Computed properties of Cs3RbNa2Sb2 (P3m1)

Cs3RbNa2Sb2 was derived from Rb2NaP (P63/mmc; itself a constructed crystal) by replacing 75% of the Rb by Cs in an ordered pattern, then replacing P by Sb.

We optimised the atoms and lattice with plane-wave r2SCAN in our DFT code, keeping the symmetry. For comparison we relaxed it with the hybrid HSE06 (our DFT code), PBEsol (our DFT code) and the machine-learned potential PET-OMAD-S.

Computing times, on virtual CPUs of a shared AMD EPYC server
Method | k-points | One run
r2SCAN (our DFT code) | 6×6×2 | 49 s on 1 CPU
r2SCAN (GPAW) | 6×6×2 | not given
PBEsol (our DFT code) | 6×6×2 | 32 s on 1 CPU
HSE06 (our DFT code) | 6×6×2 | 63 s on 4 CPUs
B3PW91 (VASP) | 3×3×1 | not given
PET-OMAD-S | n/a | under 1 s on 1 CPU
One run is the wall time to compute the 8-atom cell from scratch, at fixed geometry with those k-points, plus any analysis of its bands, orbitals and charges, which differs between methods.

Spin-orbit coupling is left out of the properties listed below, though the crystal holds Sb.

Trigonal, P3m1 (No. 156), with a = 5.782 Å, c = 12.417 Å
Na 1a (0, 0, 0.2590), 1a (0, 0, 0.7451)
Sb 1b (1/3, 2/3, 0.2560), 1c (2/3, 1/3, 0.7459)
Cs 1b (1/3, 2/3, 0.5835), 1c (2/3, 1/3, 0.0891), 1b (1/3, 2/3, 0.9107)
Rb 1c (2/3, 1/3, 0.4108)

At 0 K, r2SCAN finds no imaginary vibration at the zone centre.

Property | r2SCAN | HSE06 | PBEsol | PET-OMAD-S
Band gap (eV) | 0.80 | 0.94 | 0.49 | n/a
Formation energy (eV/atom) | −0.557 | −0.463 | −0.426 | −0.429
Volume per atom (Å³) | 44.94 | 45.30 | 42.88 | 42.70
Bulk modulus (GPa) | n/a | n/a | 12 | 12
Harmonic-mean electron mass (m_e) | 0.180 | n/a | 0.143 | n/a
Shear modulus (GPa) | n/a | n/a | 8 | 7
Debye temperature from elasticity (K) | n/a | n/a | 135 | 131

In r2SCAN the gap is direct; the valence edge is mainly Sb p; the conduction edge is mainly Cs s and Sb s. The hybrid B3PW91 in the program VASP disagrees on the band gap, giving 1.33 eV. SCAN in the program VASP has no result, as its relaxation didn't settle in 14 steps.